Relaxed structures: P42/n Hf3Ge(100) on Pm-3m TbMg(100)

1 cell of Hf3Ge(100) on 4 of TbMg(100), with [001] along [011]; the film is strained by −0.7% and −1.6% in the plane and +1.0% along its normal. The learned potential PET-MAD placed the film on the substrate, for up to three pairs of terminations. DFT then relaxed up to 6 Å on each side of the interface, with the rest of the substrate held and the rest of the film rigid, and the same atoms of each slab alone.

The interface (12 Ge, 36 Hf, 16 Mg and 16 Tb atoms), relaxed in r2SCAN+rVV10:
80
Lattice="3.7885 3.7885 0 -7.577 7.577 0 0 0 44.8" pbc="T T F"
Mg 1.894 1.894 6.907
Mg -1.895 5.682 6.907
Mg 1.894 5.682 6.907
Mg -1.895 9.471 6.907
Tb -0.002 3.788 8.861
Tb 3.786 3.788 8.861
Tb -3.791 7.576 8.861
Tb -0.002 7.576 8.861
Mg -1.893 1.894 10.777
Mg -5.681 5.682 10.777
Mg -1.893 5.682 10.777
Mg -5.681 9.471 10.777
Tb 0 0 12.658
Tb -3.788 3.788 12.658
Tb 0 3.788 12.658
Tb -3.788 7.577 12.658
Mg -1.894 1.894 14.552
Mg 1.894 1.894 14.552
Mg -5.683 5.683 14.552
Mg -1.894 5.683 14.552
Tb -3.811 7.558 16.449
Tb -3.774 11.346 16.421
Tb -3.761 3.816 16.458
Tb -0.014 3.79 16.456
Mg 1.84 5.708 18.321
Mg -5.653 9.439 18.321
Mg -1.842 9.293 18.448
Mg -1.889 5.844 18.493
Tb -0.014 0.015 19.935
Tb 0.002 3.762 20.19
Tb -3.436 3.764 20.642
Tb -3.972 7.506 20.6
Hf 1.847 2.084 22.049
Hf 2.311 5.023 22.315
Hf -1.881 6.691 22.712
Hf -2.925 10.12 22.797
Ge -4.164 5.333 23.07
Hf -0.325 3.909 23.405
Hf 0.633 6.754 24.104
Ge 0.566 1.209 24.244
Hf -4.323 7.764 24.356
Hf 2.363 3.189 24.909
Hf -2.193 5.462 25.382
Hf -1.71 8.764 25.521
Ge 0.392 4.773 26.047
Hf -0.99 2.41 26.183
Hf -6.449 7.841 26.762
Ge -4.102 9.221 26.898
Hf -0.084 7.18 27.405
Hf -3.408 6.681 27.654
Hf 1.942 3.65 28.019
Hf -1.079 4.52 28.464
Ge -0.012 1.866 28.717
Hf -2.204 9.433 28.869
Hf -5.071 8.583 29.592
Ge -3.474 4.779 29.741
Hf 1.382 5.918 29.995
Hf -1.644 6.786 30.435
Hf 3.713 3.753 30.802
Hf 0.387 3.272 31.062
Ge -3.162 8.79 31.529
Hf -4.603 6.389 31.692
Hf -2.469 4.252 32.267
Ge -0.068 5.693 32.428
Hf -5.613 9.217 32.898
Hf 2.465 4.96 33.172
Hf -2.065 7.206 33.536
Hf -2.97 10.209 34.006
Ge -4.077 5.385 34.168
Hf -0.287 3.773 34.379
Hf 0.584 6.659 35.088
Ge 0.54 1.231 35.285
Hf -4.377 7.753 35.468
Hf 2.298 3.21 36.109
Hf -2.121 5.491 36.145
Hf -1.663 8.688 36.43
Hf -1 2.472 37.147
Ge 0.348 4.829 37.124
Hf -6.329 7.797 37.681
Ge -3.919 9.211 37.887

The strained slab of P42/n Hf3Ge(100) alone (12 Ge and 36 Hf atoms), relaxed in r2SCAN+rVV10:
48
Lattice="3.7885 3.7885 0 -7.577 7.577 0 0 0 28.8" pbc="T T F"
Hf 1.927 1.985 6.526
Hf 2.401 4.931 6.745
Hf -1.957 7.07 7.073
Ge -4.046 5.349 7.449
Hf -2.873 10.19 7.36
Hf -0.298 3.88 7.706
Hf 0.586 6.683 8.512
Ge 0.572 1.255 8.678
Hf -4.323 7.806 8.752
Hf 2.376 3.219 9.301
Hf -2.151 5.493 9.698
Hf -1.728 8.704 9.86
Ge 0.381 4.739 10.423
Hf -1.006 2.401 10.585
Hf -6.44 7.828 11.163
Ge -4.099 9.216 11.3
Hf -0.098 7.16 11.796
Hf -3.399 6.669 12.048
Hf 1.951 3.638 12.414
Hf -1.07 4.508 12.858
Ge -0.003 1.854 13.111
Hf -2.194 9.422 13.264
Hf -5.061 8.571 13.987
Ge -3.464 4.767 14.136
Hf 1.391 5.907 14.389
Hf -1.635 6.775 14.83
Hf 3.722 3.741 15.196
Hf 0.396 3.26 15.457
Ge -3.152 8.779 15.923
Hf -4.593 6.377 16.086
Hf -2.46 4.24 16.661
Ge -0.059 5.681 16.822
Hf -5.604 9.205 17.292
Hf 2.474 4.948 17.567
Hf -2.056 7.195 17.931
Hf -2.961 10.197 18.4
Ge -4.067 5.373 18.562
Hf -0.278 3.761 18.773
Hf 0.593 6.647 19.482
Ge 0.55 1.219 19.679
Hf -4.368 7.741 19.862
Hf 2.307 3.198 20.503
Hf -2.112 5.48 20.539
Hf -1.654 8.676 20.824
Hf -0.991 2.46 21.541
Ge 0.357 4.817 21.518
Hf -6.32 7.785 22.076
Ge -3.91 9.199 22.282

The interface (12 Ge, 36 Hf, 16 Mg and 16 Tb atoms), relaxed in r2SCAN+rVV10:
80
Lattice="3.7885 3.7885 0 -7.577 7.577 0 0 0 44.8" pbc="T T F"
Mg 1.894 1.894 6.971
Mg -1.895 5.682 6.971
Mg 1.894 5.682 6.971
Mg -1.895 9.471 6.971
Tb -0.002 3.788 8.925
Tb 3.786 3.788 8.925
Tb -3.791 7.576 8.925
Tb -0.002 7.576 8.925
Mg -1.893 1.894 10.841
Mg -5.681 5.682 10.841
Mg -1.893 5.682 10.841
Mg -5.681 9.471 10.841
Tb 0 0 12.721
Tb -3.788 3.788 12.721
Tb 0 3.788 12.721
Tb -3.788 7.577 12.721
Mg -1.894 1.894 14.616
Mg 1.894 1.894 14.616
Mg -5.683 5.683 14.616
Mg -1.894 5.683 14.616
Tb -0.089 3.958 16.521
Tb -7.52 7.535 16.498
Tb -3.819 7.468 16.455
Tb -3.735 3.827 16.603
Mg 1.788 2.072 18.125
Mg -1.684 1.814 18.46
Mg -1.845 5.905 18.648
Mg -2.12 9.172 18.551
Tb -4.537 7.645 20.03
Tb 0.253 3.726 20.382
Tb -3.363 3.76 20.513
Tb 3.522 3.56 20.969
Hf -2.185 8.672 22.019
Ge -3.523 6.233 22.192
Hf -1.527 2.372 22.708
Hf -1.004 5.425 22.837
Hf -5.516 7.86 23.164
Hf 1.189 3.204 23.577
Ge -3.752 9.839 23.836
Hf -3.766 4.317 24.04
Hf -2.945 7.249 24.796
Ge 0.892 5.577 24.945
Hf -0.216 0.811 25.154
Hf -1.11 3.774 25.582
Hf -5.66 6.028 25.958
Hf -5.154 9.37 26.204
Ge -3.118 5.301 26.696
Hf -0.715 6.746 26.865
Hf 1.432 4.616 27.439
Ge -0.01 2.218 27.609
Hf -3.554 7.737 28.076
Hf -6.882 7.251 28.329
Hf -1.532 4.22 28.694
Hf -4.553 5.09 29.139
Ge 0.303 6.225 29.392
Hf 1.9 2.427 29.545
Hf -0.967 1.577 30.267
Ge -3.159 9.138 30.417
Hf -2.092 6.489 30.67
Hf -5.118 7.357 31.11
Hf 0.239 4.324 31.477
Hf -3.087 3.843 31.737
Ge 0.942 1.784 32.204
Hf -4.288 10.748 32.367
Hf -2.127 8.614 32.927
Ge -3.507 6.259 33.085
Hf -1.49 2.247 33.658
Hf -0.992 5.505 33.867
Hf -5.521 7.766 34.208
Hf 1.15 3.161 34.698
Ge -3.741 9.742 34.835
Hf -3.743 4.346 35.049
Hf -2.877 7.247 35.756
Hf -0.278 0.754 36.148
Ge 0.904 5.556 36.101
Hf -1.136 3.771 36.558
Hf -5.566 6.081 36.832
Hf -5.176 9.174 37.005
Ge -2.986 5.398 37.82
Hf -0.679 6.974 37.769

The strained slab of P42/n Hf3Ge(100) alone (12 Ge and 36 Hf atoms), relaxed in r2SCAN+rVV10:
48
Lattice="3.7885 3.7885 0 -7.577 7.577 0 0 0 30.24" pbc="T T F"
Ge -3.625 6.201 7.169
Hf -2.17 8.447 7.269
Hf -1.542 2.522 8.023
Hf -1.065 5.533 8.166
Hf -5.503 7.769 8.482
Hf 1.208 3.242 8.861
Ge -3.774 9.829 8.924
Hf -3.773 4.393 9.276
Hf -2.89 7.258 9.971
Ge 0.872 5.632 10.18
Hf -0.238 0.871 10.293
Hf -1.125 3.824 10.799
Hf -5.663 6.091 11.168
Hf -5.202 9.345 11.36
Ge -3.125 5.354 11.923
Hf -0.72 6.793 12.091
Hf 1.425 4.648 12.655
Ge -0.017 2.251 12.825
Hf -3.561 7.769 13.292
Hf -6.888 7.284 13.545
Hf -1.538 4.253 13.91
Hf -4.56 5.123 14.355
Ge 0.296 6.258 14.608
Hf 1.893 2.46 14.76
Hf -0.974 1.609 15.483
Ge -3.166 9.171 15.632
Hf -2.099 6.522 15.886
Hf -5.125 7.39 16.326
Hf 0.232 4.357 16.693
Hf -3.093 3.876 16.953
Ge 0.935 1.817 17.42
Hf -4.294 10.781 17.583
Hf -2.134 8.646 18.143
Ge -3.514 6.291 18.301
Hf -1.497 2.279 18.874
Hf -0.999 5.537 19.083
Hf -5.528 7.798 19.424
Hf 1.143 3.194 19.914
Ge -3.748 9.775 20.051
Hf -3.749 4.379 20.265
Hf -2.884 7.279 20.972
Ge 0.898 5.589 21.317
Hf -0.284 0.786 21.364
Hf -1.143 3.804 21.774
Hf -5.572 6.114 22.048
Hf -5.183 9.207 22.22
Ge -2.993 5.431 23.036
Hf -0.686 7.007 22.985

The interface (12 Ge, 36 Hf, 16 Mg and 16 Tb atoms), relaxed in r2SCAN+rVV10:
80
Lattice="3.7885 3.7885 0 -7.577 7.577 0 0 0 44.8" pbc="T T F"
Mg 1.894 1.894 7.142
Mg -1.895 5.682 7.142
Mg 1.894 5.682 7.142
Mg -1.895 9.471 7.142
Tb -0.002 3.788 9.095
Tb 3.786 3.788 9.095
Tb -3.791 7.576 9.095
Tb -0.002 7.576 9.095
Mg -1.893 1.894 11.011
Mg -5.681 5.682 11.011
Mg -1.893 5.682 11.011
Mg -5.681 9.471 11.011
Tb 0 0 12.892
Tb -3.788 3.788 12.892
Tb 0 3.788 12.892
Tb -3.788 7.577 12.892
Mg -1.894 1.894 14.787
Mg 1.894 1.894 14.787
Mg -5.683 5.683 14.787
Mg -1.894 5.683 14.787
Tb -0.124 3.88 16.617
Tb -3.788 3.851 16.706
Tb -3.765 7.547 16.701
Tb -3.66 11.234 16.7
Mg 1.983 5.517 18.228
Mg 1.86 1.951 18.338
Mg -1.934 5.971 18.811
Mg -1.887 9.366 19.072
Tb 0.015 3.632 20.06
Tb -3.171 3.498 20.452
Tb 3.168 4.152 20.994
Tb -4.597 8.261 20.953
Ge -4.51 5.576 21.868
Hf -2.012 6.882 22.049
Ge -1.27 2.642 22.701
Hf 0.129 4.956 22.763
Hf -2.949 10.061 23.313
Hf 1.325 1.899 23.449
Hf -3.243 4.138 23.845
Hf -4.08 7.198 24.249
Ge -1.488 6.13 24.6
Hf 2.377 4.528 24.683
Hf -0.598 3.594 25.434
Ge -4.37 9.574 25.581
Hf -1.722 8.52 25.838
Hf -6.368 7.753 26.229
Hf 0.45 6.185 26.63
Hf -2.884 5.704 26.903
Ge -0.795 1.685 27.363
Hf 1.601 3.134 27.531
Hf -3.844 8.568 28.1
Ge -5.286 6.17 28.271
Hf -1.253 4.112 28.738
Hf -0.792 7.415 28.991
Hf -6.807 8.172 29.356
Hf 1.537 5.254 29.801
Ge -4.973 10.177 30.054
Hf -3.376 6.379 30.206
Hf -2.454 9.317 30.929
Ge -0.857 5.513 31.078
Hf 0.209 2.864 31.332
Hf -2.817 3.732 31.772
Hf -5.037 8.276 32.138
Hf 3.003 4.006 32.399
Ge -4.345 5.739 32.88
Hf -2.006 7.127 33.019
Hf 0.16 4.976 33.602
Ge -1.229 2.626 33.751
Hf -2.94 10.028 34.322
Hf 1.303 1.877 34.48
Hf -3.233 4.148 34.872
Hf -4.121 7.128 35.429
Ge -1.435 6.108 35.499
Hf 2.311 4.488 35.721
Hf -0.58 3.508 36.455
Hf -1.773 8.534 36.819
Ge -4.384 9.615 36.763
Hf -6.481 7.907 37.125
Hf 0.461 6.285 37.474
Hf -2.779 5.411 37.669

The strained slab of P42/n Hf3Ge(100) alone (12 Ge and 36 Hf atoms), relaxed in r2SCAN+rVV10:
48
Lattice="3.7885 3.7885 0 -7.577 7.577 0 0 0 28.8" pbc="T T F"
Ge -4.457 5.827 6.485
Hf -2.093 7.27 6.767
Ge -1.227 2.581 7.236
Hf 0.117 4.944 7.258
Hf -2.97 10.065 7.978
Hf 1.261 1.883 8.194
Hf -3.142 4.21 8.296
Hf -4.032 7.176 8.99
Ge -1.385 6.178 9.145
Hf 2.334 4.529 9.294
Hf -0.578 3.604 10.004
Ge -4.362 9.579 10.215
Hf -1.661 8.536 10.439
Hf -6.378 7.759 10.846
Hf 0.45 6.177 11.229
Hf -2.799 5.794 11.524
Ge -0.79 1.703 11.965
Hf 1.617 3.143 12.137
Hf -3.827 8.578 12.706
Ge -5.27 6.179 12.876
Hf -1.237 4.121 13.343
Hf -0.776 7.424 13.596
Hf -6.791 8.182 13.961
Hf 1.553 5.264 14.406
Ge -4.957 10.187 14.659
Hf -3.36 6.389 14.811
Hf -2.438 9.327 15.534
Ge -0.841 5.523 15.683
Hf 0.226 2.874 15.937
Hf -2.8 3.742 16.377
Hf -5.021 8.286 16.744
Hf 3.019 4.016 17.004
Ge -4.329 5.748 17.485
Hf -1.99 7.136 17.624
Hf 0.176 4.985 18.207
Ge -1.213 2.635 18.357
Hf -2.924 10.037 18.927
Hf 1.319 1.887 19.086
Hf -3.217 4.157 19.477
Hf -4.105 7.138 20.034
Ge -1.419 6.118 20.104
Hf 2.327 4.497 20.326
Hf -0.564 3.517 21.06
Hf -1.757 8.544 21.425
Ge -4.368 9.625 21.368
Hf -6.465 7.916 21.73
Hf 0.477 6.295 22.079
Hf -2.763 5.421 22.274
